Relaxed crystal structures

AlAsO4 (Pnc2), relaxed in r2SCAN:
{"group": "Pnc2", "cell": {"a": 4.7, "b": 4.273, "c": 5.267}, "sites": [["As", "2a", 0, 0, 0.155], ["Al", "2b", 0.5, 0, 0.8418], ["O", "4c", 0.1675, 0.2605, 0.3849], ["O", "4c", 0.3187, 0.7204, 0.6161]]}
